Relaxed structures: Ti3MoAl2

Films of Ti3MoAl2 were cut with (10-10) or (11-20) faces. Each has the bulk's composition, and bare surfaces. Indices refer to the conventional cell of the ordered crystal (P-3m1). On the cubic axes of the simpler crystal in which Al and Mo aren't told apart, (10-10) is of the type {211} and (11-20) is of the type {110}. The in-plane lattice was held at the bulk's, and all atoms relaxed.

Ti3MoAl2 (P-3m1), relaxed in r2SCAN+rVV10:
{"group": "P-3m1", "cell": {"a": 4.467, "c": 5.499}, "sites": [["Al", "2d", "1/3", "2/3", 0.1938], ["Mo", "1b", 0, 0, 0.5], ["Ti", "1a", 0, 0, 0], ["Ti", "2d", "1/3", "2/3", 0.6764]]}

The (10-10) surface of Ti3MoAl2 (P-3m1), 11.6 Å film, relaxed in r2SCAN+rVV10:
18
Lattice="4.4672 0 0 0 5.4989 0 0 0 23.2672" pbc="T T F"
Al 0 0.93 6.518
Ti 0 3.678 6.521
Ti 2.234 5.409 7.67
Mo 2.234 2.792 7.804
Ti 0 1.86 9.035
Al 0 4.525 9.046
Al 2.234 1.044 10.296
Ti 2.234 3.719 10.371
Ti 0 0 11.634
Mo 0 2.749 11.634
Ti 2.234 1.78 12.896
Al 2.234 4.455 12.972
Al 0 0.974 14.221
Ti 0 3.639 14.232
Mo 2.234 2.707 15.464
Ti 2.234 0.09 15.597
Ti 0 1.821 16.746
Al 0 4.569 16.75

The (11-20) surface of Ti3MoAl2 (P-3m1), 8.9 Å film, relaxed in r2SCAN:
24
Lattice="5.5112 0 0 0 7.7524 0 0 0 19.6688" pbc="T T F"
Al 4.449 1.335 6.321
Al 1.062 6.418 6.321
Ti 1.756 1.344 6.521
Ti 3.755 6.408 6.521
Ti 0 3.876 6.57
Mo 2.756 3.876 6.649
Ti 0 0 8.621
Mo 2.756 0 8.676
Ti 3.742 2.578 8.665
Ti 1.769 5.175 8.665
Al 1.073 2.593 8.793
Al 4.438 5.16 8.793
Al 4.438 1.284 10.876
Al 1.073 6.469 10.876
Ti 1.769 1.298 11.004
Ti 0 3.876 11.047
Mo 2.756 3.876 10.993
Ti 3.742 6.454 11.004
Mo 2.756 0 13.02
Ti 0 0 13.099
Ti 3.755 2.532 13.148
Ti 1.756 5.22 13.148
Al 1.062 2.542 13.347
Al 4.449 5.211 13.347

The (11-20) surface of Ti3MoAl2 (P-3m1), 8.9 Å film, relaxed in PBEsol:
24
Lattice="5.475 0 0 0 7.7003 0 0 0 19.6688" pbc="T T F"
Al 4.408 1.321 6.324
Al 1.067 6.379 6.324
Ti 1.731 1.351 6.558
Ti 0 3.85 6.582
Ti 3.744 6.35 6.558
Mo 2.737 3.85 6.675
Ti 0 0 8.606
Mo 2.737 0 8.682
Ti 3.718 2.55 8.664
Ti 1.757 5.15 8.664
Al 1.058 2.585 8.814
Al 4.417 5.115 8.814
Al 4.417 1.265 10.855
Al 1.058 6.435 10.855
Ti 1.757 1.3 11.005
Mo 2.737 3.85 10.987
Ti 3.718 6.4 11.005
Ti 0 3.85 11.063
Mo 2.737 0 12.993
Ti 0 0 13.086
Ti 3.744 2.5 13.11
Ti 1.731 5.201 13.11
Al 1.067 2.529 13.345
Al 4.408 5.171 13.345

The (11-20) surface of Ti3MoAl2 (P-3m1), 8.9 Å film, relaxed in r2SCAN+rVV10:
24
Lattice="5.4989 0 0 0 7.7375 0 0 0 19.6688" pbc="T T F"
Al 4.44 1.329 6.321
Al 1.059 6.408 6.321
Ti 1.752 1.345 6.525
Ti 3.747 6.393 6.525
Ti 0 3.869 6.572
Mo 2.749 3.869 6.651
Ti 0 0 8.623
Mo 2.749 0 8.679
Ti 3.736 2.57 8.666
Ti 1.763 5.167 8.666
Al 1.071 2.589 8.795
Al 4.428 5.148 8.795
Al 4.428 1.28 10.874
Al 1.071 6.458 10.874
Ti 1.763 1.299 11.003
Ti 0 3.869 11.046
Mo 2.749 3.869 10.99
Ti 3.736 6.439 11.003
Mo 2.749 0 13.018
Ti 0 0 13.097
Ti 3.747 2.524 13.144
Ti 1.752 5.214 13.144
Al 1.059 2.539 13.348
Al 4.44 5.198 13.348
